Relaxed crystal structures

ZrTlGeTe (P4/nmm), relaxed in r2SCAN:
{"group": "P4/nmm", "origin": 2, "cell": {"a": 3.791, "c": 13.648}, "sites": [["Zr", "2c", 0.25, 0.25, 0.1566], ["Ge", "2a", 0.75, 0.25, 0], ["Te", "2c", 0.25, 0.25, 0.747], ["Tl", "2c", 0.25, 0.25, 0.4214]]}

ZrHgGeTe (P4/nmm), relaxed in r2SCAN:
{"group": "P4/nmm", "origin": 2, "cell": {"a": 3.76, "c": 14.402}, "sites": [["Zr", "2c", 0.25, 0.25, 0.1501], ["Ge", "2a", 0.75, 0.25, 0], ["Te", "2c", 0.25, 0.25, 0.7581], ["Hg", "2c", 0.25, 0.25, 0.4306]]}

ZrAg (P4/nmm), relaxed in r2SCAN:
{"group": "P4/nmm", "origin": 2, "cell": {"a": 3.48, "c": 6.607}, "sites": [["Ag", "2c", 0.25, 0.25, 0.1128], ["Zr", "2c", 0.25, 0.25, 0.6443]]}

ZrPbGeTe (P4/nmm), relaxed in r2SCAN:
{"group": "P4/nmm", "origin": 2, "cell": {"a": 3.755, "c": 14.731}, "sites": [["Zr", "2c", 0.25, 0.25, 0.1459], ["Ge", "2a", 0.75, 0.25, 0], ["Te", "2c", 0.25, 0.25, 0.7634], ["Pb", "2c", 0.25, 0.25, 0.4309]]}

ZrInGeTe (P4/nmm), relaxed in r2SCAN:
{"group": "P4/nmm", "origin": 2, "cell": {"a": 3.797, "c": 13.065}, "sites": [["Zr", "2c", 0.25, 0.25, 0.1638], ["Ge", "2a", 0.75, 0.25, 0], ["Te", "2c", 0.25, 0.25, 0.7376], ["In", "2c", 0.25, 0.25, 0.43]]}

ZrHgSnTe (P4/nmm), relaxed in r2SCAN:
{"group": "P4/nmm", "origin": 2, "cell": {"a": 4.032, "c": 12.717}, "sites": [["Zr", "2c", 0.25, 0.25, 0.1825], ["Sn", "2a", 0.75, 0.25, 0], ["Te", "2c", 0.25, 0.25, 0.7306], ["Hg", "2c", 0.25, 0.25, 0.4389]]}

ZrHg2GeTe (P4/nmm), relaxed in r2SCAN:
{"group": "P4/nmm", "origin": 2, "cell": {"a": 3.782, "c": 17.372}, "sites": [["Zr", "2c", 0.25, 0.25, 0.1236], ["Ge", "2a", 0.75, 0.25, 0], ["Te", "2c", 0.25, 0.25, 0.8012], ["Hg", "2c", 0.25, 0.25, 0.3403], ["Hg", "2c", 0.25, 0.25, 0.5544]]}

ZrHg3GeTe (P4/nmm), relaxed in r2SCAN:
{"group": "P4/nmm", "origin": 2, "cell": {"a": 3.772, "c": 21.454}, "sites": [["Zr", "2c", 0.25, 0.25, 0.1003], ["Ge", "2a", 0.75, 0.25, 0], ["Te", "2c", 0.25, 0.25, 0.8385], ["Hg", "2c", 0.25, 0.25, 0.2787], ["Hg", "2c", 0.25, 0.25, 0.6332], ["Hg", "2c", 0.25, 0.25, 0.4558]]}

ZrHg3SnTe (P4/nmm), relaxed in r2SCAN:
{"group": "P4/nmm", "origin": 2, "cell": {"a": 4.023, "c": 19.438}, "sites": [["Zr", "2c", 0.25, 0.25, 0.1196], ["Sn", "2a", 0.75, 0.25, 0], ["Te", "2c", 0.25, 0.25, 0.8238], ["Hg", "2c", 0.25, 0.25, 0.2877], ["Hg", "2c", 0.25, 0.25, 0.6289], ["Hg", "2c", 0.25, 0.25, 0.4566]]}
